Relaxed surfaces of CaCdHf2O6 (Pmc21)

Miller indices refer to the conventional cell with roughly a = 8.0 Å, b = 5.5 Å, c = 5.7 Å. A slab's termination, or an adsorbate's site, needn't be the most stable one. Unless it was free, the lattice is the bulk crystal's, which may come from another functional.

A (010) slab with F added as an adsorbate (Ca4Cd4FHf8O24, net moment 1 μB), relaxed in r2SCAN with the first 27 atoms held:
41
Lattice="5.6734 0 0 0 7.9825 0 0 0 25.3313" pbc="T T F"
O 3.753 2.116 6.419
O 3.753 5.867 6.419
O 0.215 0 6.633
Ca 2.667 0 6.932
Cd 2.767 3.991 7.049
O 0.442 3.991 7.173
Hf 5.509 1.948 7.287
Hf 5.509 6.034 7.287
O 1.665 1.557 8.386
O 1.665 6.426 8.386
O 4.651 1.598 9.015
O 4.651 6.385 9.015
O 3.208 3.991 9.388
Ca 0.35 0 9.987
Hf 2.835 1.997 9.962
Hf 2.835 5.986 9.962
Cd 5.368 3.991 10.247
O 2.701 0 10.579
O 1.127 2.454 11.083
O 1.127 5.528 11.083
O 3.964 2.454 11.749
O 3.964 5.528 11.749
O 5.537 0 12.252
Cd 2.531 3.991 12.584
Ca 3.187 0 12.845
Hf 5.672 1.997 12.869
Hf 5.672 5.986 12.869
O 0.267 3.996 13.403
O 1.868 1.732 13.718
O 1.815 6.271 13.901
O 4.499 6.568 14.39
O 4.562 1.519 14.503
Hf 2.674 1.996 15.483
O 3.351 3.989 15.607
Hf 3 6.072 15.648
Cd 5.559 3.861 15.711
O 2.637 0.072 16.037
O 0.992 5.745 16.05
Ca 0.086 7.971 15.992
O 0.956 2.178 16.43
F 4.328 6.342 17.165

A (010) slab with F added as an adsorbate (Ca4Cd4FHf8O24, net moment 1 μB), relaxed in r2SCAN with the first 27 atoms held:
41
Lattice="5.6734 0 0 0 7.9825 0 0 0 25.3313" pbc="T T F"
O 3.753 2.116 6.419
O 3.753 5.867 6.419
O 0.215 0 6.633
Ca 2.667 0 6.932
Cd 2.767 3.991 7.049
O 0.442 3.991 7.173
Hf 5.509 1.948 7.287
Hf 5.509 6.034 7.287
O 1.665 1.557 8.386
O 1.665 6.426 8.386
O 4.651 1.598 9.015
O 4.651 6.385 9.015
O 3.208 3.991 9.388
Ca 0.35 0 9.987
Hf 2.835 1.997 9.962
Hf 2.835 5.986 9.962
Cd 5.368 3.991 10.247
O 2.701 0 10.579
O 1.127 2.454 11.083
O 1.127 5.528 11.083
O 3.964 2.454 11.749
O 3.964 5.528 11.749
O 5.537 0 12.252
Cd 2.531 3.991 12.584
Ca 3.187 0 12.845
Hf 5.672 1.997 12.869
Hf 5.672 5.986 12.869
O 0.284 3.973 13.499
O 1.747 1.477 13.798
O 1.818 6.381 13.784
O 4.486 1.487 14.488
O 4.564 6.543 14.459
O 2.983 3.968 14.942
Hf 2.655 2.053 15.393
Hf 2.84 5.942 15.492
Cd 0.153 4.16 15.902
Ca 5.657 7.974 15.957
O 3.122 0.082 16.122
O 0.98 2.174 16.436
O 1.152 6.06 16.49
F 4.155 5.259 16.956

A (010) slab with F added as an adsorbate (Ca4Cd4FHf8O24, net moment 1 μB), relaxed in r2SCAN with the first 27 atoms held:
41
Lattice="5.6734 0 0 0 7.9825 0 0 0 25.3313" pbc="T T F"
O 3.753 2.116 6.419
O 3.753 5.867 6.419
O 0.215 0 6.633
Ca 2.667 0 6.932
Cd 2.767 3.991 7.049
O 0.442 3.991 7.173
Hf 5.509 1.948 7.287
Hf 5.509 6.034 7.287
O 1.665 1.557 8.386
O 1.665 6.426 8.386
O 4.651 1.598 9.015
O 4.651 6.385 9.015
O 3.208 3.991 9.388
Ca 0.35 0 9.987
Hf 2.835 1.997 9.962
Hf 2.835 5.986 9.962
Cd 5.368 3.991 10.247
O 2.701 0 10.579
O 1.127 2.454 11.083
O 1.127 5.528 11.083
O 3.964 2.454 11.749
O 3.964 5.528 11.749
O 5.537 0 12.252
Cd 2.531 3.991 12.584
Ca 3.187 0 12.845
Hf 5.672 1.997 12.869
Hf 5.672 5.986 12.869
O 0.323 3.983 13.424
O 1.832 6.347 13.746
O 1.77 1.629 13.941
O 4.463 1.459 14.385
O 4.522 6.424 14.457
O 3.284 4.007 15.515
Hf 2.641 6.002 15.49
Hf 2.951 1.918 15.657
Cd 5.53 4.078 15.732
Ca 5.461 7.946 16.013
O 0.941 2.127 16.084
O 2.976 7.873 16.154
O 0.896 5.843 16.408
F 4.239 1.971 17.214
